Relaxed surfaces of Sr4Sb2Te (I-42d)

Miller indices refer to the conventional cell with roughly a = 10.0 Å, c = 10.0 Å. A slab's termination, or an adsorbate's site, needn't be the most stable one. Unless it was free, the lattice is the bulk crystal's, which may come from another functional.

A (100) slab (12 Sb, 24 Sr and 6 Te atoms), relaxed in r2SCAN with the first 19 atoms held:
42
Lattice="10.0077 0 0 0 9.9958 0 0 0 30.4116" pbc="T T F"
Te 5.004 4.998 11.97
Te 0 7.497 11.97
Sr 8.238 4.407 12.704
Sr 6.774 8.088 12.704
Sb 7.506 1.249 13.285
Sr 0.734 0.591 13.74
Sr 4.27 1.908 13.74
Sb 1.315 3.748 14.472
Sb 3.689 8.746 14.472
Sr 4.27 5.589 15.204
Sr 0.734 6.905 15.204
Sb 7.506 6.247 15.659
Sr 8.238 3.09 16.24
Sr 6.774 9.404 16.24
Te 0 0 16.974
Te 5.004 2.499 16.974
Sr 1.77 3.09 17.708
Sr 3.234 9.404 17.708
Sb 2.502 6.247 18.288
Sr 3.791 9.379 7.923
Sb 2.622 6.48 8.349
Sr 9.477 6.776 8.798
Sr 5.711 5.729 8.877
Sb 6.742 8.819 9.224
Sb 8.477 3.784 9.405
Sr 9.401 0.704 10.151
Sr 5.92 1.882 10.371
Sb 2.685 1.118 10.567
Sr 1.791 4.238 10.81
Sr 3.131 7.954 11.341
Sr 5.665 5.582 18.698
Sr 9.347 6.915 18.699
Sb 8.529 3.774 19.702
Sb 6.484 8.723 19.702
Sr 9.436 0.48 20.311
Sr 5.577 2.021 20.31
Sb 2.503 1.25 20.462
Sr 1.572 4.412 21.205
Sr 3.433 8.084 21.206
Sr 7.506 6.248 21.939
Te 4.655 4.985 21.991
Te 0.349 7.511 21.992

A (100) slab (12 Sb, 24 Sr and 6 Te atoms), relaxed in r2SCAN:
42
Lattice="10.0077 0 0 0 9.9958 0 0 0 30.4116" pbc="T T F"
Te 4.669 2.625 7.723
Sr 1.677 3.445 8.503
Sr 3.833 9.55 8.473
Sb 2.434 6.573 9.099
Sr 5.517 5.507 9.338
Sr 9.308 6.859 9.691
Sb 8.66 3.764 10.112
Sb 6.537 8.683 10.101
Sr 5.75 1.945 10.785
Sr 9.214 0.665 11.057
Sb 2.454 1.279 11.287
Sr 1.795 4.468 12.031
Sr 3.191 8.146 11.957
Te 5.004 5.007 12.689
Te 10.005 7.518 12.81
Sr 8.22 4.405 13.409
Sr 6.755 8.08 13.424
Sb 7.505 1.253 14.003
Sr 4.293 1.916 14.445
Sr 0.753 0.594 14.465
Sb 1.325 3.748 15.206
Sb 3.707 8.746 15.206
Sr 0.753 6.903 15.947
Sr 4.293 5.581 15.967
Sb 7.505 6.243 16.409
Sr 8.22 3.092 17.002
Sr 6.755 9.413 16.987
Te 10.005 9.975 17.602
Te 5.004 2.49 17.722
Sr 1.795 3.029 18.38
Sr 3.191 9.347 18.455
Sb 2.454 6.218 19.125
Sr 9.214 6.832 19.355
Sr 5.75 5.552 19.627
Sb 8.66 3.733 20.3
Sb 6.537 8.809 20.311
Sr 9.308 0.638 20.72
Sr 5.517 1.989 21.074
Sb 2.434 0.924 21.312
Sr 1.677 4.052 21.909
Sr 3.833 7.943 21.939
Te 4.669 4.872 22.689

A (100) slab (12 Sb, 24 Sr and 6 Te atoms), relaxed in r2SCAN with the first 17 atoms held:
42
Lattice="10.0077 0 0 0 9.9958 0 0 0 29.9562" pbc="T T F"
Sb 7.506 1.249 12.248
Sr 0.734 0.591 12.704
Sr 4.27 1.908 12.704
Sb 1.315 3.748 13.436
Sb 3.689 8.746 13.436
Sr 4.27 5.589 14.167
Sr 0.734 6.905 14.167
Sb 7.506 6.247 14.623
Sr 8.238 3.09 15.204
Sr 6.774 9.404 15.204
Te 0 0 15.938
Te 5.004 2.499 15.938
Sr 1.77 3.09 16.672
Sr 3.234 9.404 16.672
Sb 2.502 6.247 17.252
Sr 5.738 5.589 17.708
Sr 9.274 6.905 17.708
Sr 5.717 5.663 7.883
Sr 9.295 6.831 7.883
Sb 8.375 3.828 8.334
Sb 6.637 8.667 8.334
Sr 9.298 0.768 9.19
Sr 5.714 1.731 9.19
Sb 2.502 1.249 9.67
Sr 1.695 4.26 10.235
Sr 3.309 8.235 10.235
Te 4.857 5.075 10.881
Te 0.147 7.42 10.881
Sr 8.165 4.419 11.688
Sr 6.847 8.075 11.688
Sb 8.663 3.741 18.371
Sb 6.348 8.754 18.371
Sr 9.345 0.66 19.359
Sb 2.502 1.249 19.421
Sr 5.666 1.839 19.359
Sr 1.881 4.369 20.161
Sr 3.123 8.126 20.161
Te 4.948 5.477 21.087
Te 0.056 7.018 21.087
Sr 7.959 4.304 21.503
Sr 7.052 8.191 21.503
Sb 7.506 1.249 22.071

A (112) slab (12 Sb, 24 Sr and 6 Te atoms), relaxed in r2SCAN with the first 18 atoms held:
42
Lattice="8.6635 0 0 0 14.1531 0 0 0 27.2799" pbc="T T F"
Sr 6.978 1.771 11.415
Sr 2.647 8.844 11.415
Sr 1.116 4.271 11.782
Sr 5.448 6.344 11.782
Sr 3.843 12.385 12.26
Sr 8.175 12.382 12.26
Sb 1.497 0.839 12.857
Sb 5.829 9.775 12.857
Sr 4.009 2.806 13.825
Sb 7.201 4.378 13.826
Sb 2.869 6.237 13.826
Sr 8.341 7.809 13.825
Te 5.794 0 14.362
Te 1.462 10.615 14.362
Sr 8.427 1.768 15.497
Sr 4.095 8.847 15.497
Sr 6.897 11.347 15.865
Sr 2.565 13.42 15.865
Sr 3.794 10.917 7.966
Sr 8.126 13.85 7.966
Sr 6.708 5.171 8.42
Sr 2.376 5.444 8.42
Sb 0.272 2.802 8.566
Sb 4.604 7.813 8.566
Sb 1.26 11.648 9.588
Sb 5.591 13.12 9.588
Sr 2.691 0.848 9.792
Sr 7.023 9.767 9.792
Te 4.413 3.611 10.202
Te 0.082 7.003 10.202
Sr 5.323 5.242 16.707
Sr 0.992 5.372 16.707
Sb 3.064 2.557 16.91
Sb 7.396 8.058 16.91
Sb 4.267 11.577 17.858
Sb 8.599 13.191 17.858
Sr 5.637 0.535 17.952
Sr 1.306 10.08 17.952
Te 7.41 3.376 18.389
Te 3.078 7.239 18.389
Sr 1.177 1.565 19.219
Sr 5.509 9.05 19.219

A (211) slab (12 Sb, 24 Sr and 6 Te atoms), relaxed in r2SCAN with the first 16 atoms held:
42
Lattice="8.6635 0 0 -0.0137 14.1447 0 0 0 27.5923" pbc="T T F"
Sr 1.785 5.212 11.723
Sr 6.031 7.18 11.785
Sr 3.385 13.216 12.383
Sr 7.717 13.215 12.38
Sb 5.809 10.571 12.836
Te 1.448 1.776 12.862
Sr 7.479 3.643 13.825
Sr 3.229 8.748 13.766
Sb 4.297 5.358 13.909
Te 0 7.081 13.883
Sb 5.745 0.893 14.342
Sb 1.477 11.501 14.446
Sr 3.233 2.715 15.56
Sr 7.561 9.786 15.561
Sr 4.668 12.288 15.807
Sr 0.264 0.11 15.87
Sr 3.406 0.472 8.015
Sr 4.856 5.91 8.541
Sr 0.56 6.218 8.475
Sb 2.647 3.545 8.643
Te 6.932 8.525 8.632
Sr 0.13 1.684 9.731
Sr 4.57 10.635 9.724
Sb 1.539 12.668 9.703
Te 5.842 14.047 9.855
Sb 2.851 7.886 10.272
Sb 7.242 4.463 10.44
Sr 0.318 9.881 10.958
Sr 4.654 2.674 11.366
Sr 6.176 6.282 16.359
Sr 2.003 6.239 16.769
Te 4.169 8.991 16.99
Sb 0.017 3.438 17.115
Sr 6.004 1.413 17.8
Sr 1.495 10.92 17.864
Sb 7.238 12.464 18.022
Te 2.958 14.007 17.997
Sb 8.451 7.982 18.488
Sb 4.448 4.366 18.567
Sr 6.121 9.887 19.332
Sr 2.084 2.493 19.35
Sr 7.382 5.184 19.568

A (001) slab (24 Sb, 48 Sr and 12 Te atoms), relaxed in r2SCAN with the first 38 atoms held:
84
Lattice="10.0077 0 0 0 20.0155 0 0 0 30.3938" pbc="T T F"
Sr 8.238 4.27 12.107
Sr 1.77 5.738 12.107
Sr 8.238 14.278 12.107
Sr 1.77 15.746 12.107
Te 5.004 5.004 12.698
Te 5.004 15.012 12.698
Sr 4.27 1.77 13.289
Sr 5.738 8.238 13.289
Sr 4.27 11.778 13.289
Sr 5.738 18.245 13.289
Sb 7.506 1.315 13.947
Sb 2.502 8.693 13.947
Sb 7.506 11.322 13.947
Sb 2.502 18.701 13.947
Sr 0.734 1.77 14.605
Sr 9.274 8.238 14.605
Sr 0.734 11.778 14.605
Sr 9.274 18.245 14.605
Te 0 5.004 15.197
Te 0 15.012 15.197
Sr 6.774 4.27 15.788
Sr 3.234 5.738 15.788
Sr 6.774 14.278 15.788
Sr 3.234 15.746 15.788
Sb 3.689 2.502 16.446
Sb 6.319 7.506 16.446
Sb 3.689 12.51 16.446
Sb 6.319 17.514 16.446
Sr 6.774 0.734 17.104
Sr 3.234 9.274 17.104
Sr 6.774 10.742 17.104
Sr 3.234 19.281 17.104
Te 0 0 17.696
Te 0 10.008 17.696
Sr 0.734 3.234 18.287
Sr 9.274 6.774 18.287
Sr 0.734 13.241 18.287
Sr 9.274 16.782 18.287
Te 0.009 0.007 7.904
Sr 0.466 3.067 8.419
Sr 9.54 16.955 8.414
Sr 9.401 6.608 8.492
Sr 0.605 13.411 8.485
Sb 2.491 6.027 8.846
Sb 7.515 13.986 8.844
Sb 7.411 4.076 8.875
Sb 2.594 15.944 8.873
Sr 4.322 3.202 9.664
Sr 5.59 6.773 9.704
Sr 4.414 13.245 9.714
Sr 5.684 16.806 9.679
Te 5.002 0.008 10.344
Te 5.008 9.999 10.312
Sr 8.169 0.676 10.613
Sr 1.836 19.336 10.626
Sr 1.907 9.182 10.787
Sr 8.109 10.83 10.795
Sb 8.736 7.644 11.398
Sb 1.275 12.353 11.381
Sb 1.313 2.521 11.495
Sb 8.691 17.508 11.482
Sb 7.482 13.674 18.89
Sb 2.523 16.332 18.894
Sb 7.393 3.745 19.007
Sb 2.614 6.276 19.002
Sr 4.208 3.084 19.585
Sr 5.802 6.921 19.59
Sr 4.305 13.198 19.788
Sr 5.698 16.829 19.778
Te 5.049 0.022 20.081
Te 4.958 9.986 20.068
Sr 8.28 0.53 20.69
Sr 1.729 9.474 20.697
Sr 8.161 10.729 20.725
Sr 1.842 19.295 20.713
Sb 1.062 2.527 21.542
Sb 8.945 7.485 21.542
Sb 0.855 12.444 21.548
Sb 9.155 17.576 21.55
Sr 8.343 4.36 21.921
Sr 1.665 5.648 21.916
Sr 8.121 14.557 21.975
Sr 1.887 15.468 21.981
Te 5.006 15.01 22.479

A (100) slab (8 Sb, 16 Sr and 4 Te atoms), relaxed in r2SCAN:
28
Lattice="10.0077 0 0 0 9.9958 0 0 0 25.4077" pbc="T T F"
Te 4.645 2.643 7.65
Sr 1.675 3.46 8.52
Sr 3.811 9.566 8.469
Sb 2.418 6.603 9.099
Sr 5.505 5.551 9.239
Sr 9.313 6.867 9.75
Sb 8.691 3.749 10.144
Sb 6.564 8.716 10.055
Sr 5.794 1.975 10.646
Sr 9.246 0.663 11.207
Sb 2.486 1.294 11.272
Sr 3.147 8.152 11.978
Sr 1.755 4.468 12.082
Te 5.003 4.989 12.51
Te -0.001 7.505 12.898
Sr 6.759 8.027 13.325
Sr 8.151 4.343 13.43
Sb 7.49 1.205 14.136
Sr 4.242 1.836 14.201
Sr 0.79 0.524 14.761
Sb 3.687 8.746 15.264
Sb 1.56 3.779 15.352
Sr 4.309 5.628 15.658
Sr 0.501 6.944 16.169
Sb 7.422 5.892 16.309
Sr 8.815 2.929 16.939
Sr 6.679 9.034 16.888
Te 9.649 9.852 17.758

A (100) slab with H added as an adsorbate (1 H, 8 Sb, 16 Sr and 4 Te atoms), relaxed in r2SCAN with the first 15 atoms held:
29
Lattice="0 9.9958 0 -10.0077 0 0 0 0 25.4077" pbc="T T F"
Te -5.363 2.643 6.4
Sr -6.197 9.566 7.219
Sr -8.333 3.46 7.27
Sb -7.59 6.603 7.849
Sr -4.503 5.551 7.989
Sr -0.694 6.867 8.5
Sb -3.443 8.716 8.805
Sb -1.317 3.749 8.894
Sr -4.214 1.975 9.396
Sr -0.762 0.663 9.957
Sb -7.522 1.294 10.022
Sr -6.861 8.152 10.728
Sr -8.253 4.468 10.832
Te -5.005 4.989 11.26
Te -0.001 7.505 11.648
Sr -3.254 8.044 12.107
Sr -1.822 4.411 12.161
Sb -2.479 1.227 12.668
Sr -9.225 0.634 13.468
Sr -5.547 1.909 13.454
Sb -6.379 8.758 13.988
Sb -8.633 3.856 14.116
Sr -5.815 5.655 14.408
Sr -9.619 7.011 14.929
Sb -2.71 6.015 14.991
Sr -1.785 2.816 15.645
H -4.079 1.755 15.674
Sr -3.507 9.301 15.703
Te -0.422 9.887 16.415

A (100) slab with H added as an adsorbate (1 H, 8 Sb, 16 Sr and 4 Te atoms, net moment 1 μB), relaxed in r2SCAN with the first 15 atoms held:
29
Lattice="0 9.9958 0 -10.0077 0 0 0 0 25.4077" pbc="T T F"
Te -5.363 2.643 6.4
Sr -6.197 9.566 7.219
Sr -8.333 3.46 7.27
Sb -7.59 6.603 7.849
Sr -4.503 5.551 7.989
Sr -0.694 6.867 8.5
Sb -3.443 8.716 8.805
Sb -1.317 3.749 8.894
Sr -4.214 1.975 9.396
Sr -0.762 0.663 9.957
Sb -7.522 1.294 10.022
Sr -6.861 8.152 10.728
Sr -8.253 4.468 10.832
Te -5.005 4.989 11.26
Te -0.001 7.505 11.648
Sr -3.241 7.992 12.074
Sr -1.848 4.322 12.197
Sb -2.547 1.181 12.887
Sr -5.776 1.956 12.932
Sr -9.243 0.515 13.483
Sb -6.229 8.834 13.96
Sb -8.506 3.743 14.055
Sr -5.791 5.662 14.482
Sr -9.515 6.895 14.984
Sb -2.634 5.866 15.069
H -7.166 7.294 15.463
Sr -1.213 2.914 15.691
Sr -3.264 9.021 15.656
Te -0.31 9.856 16.505
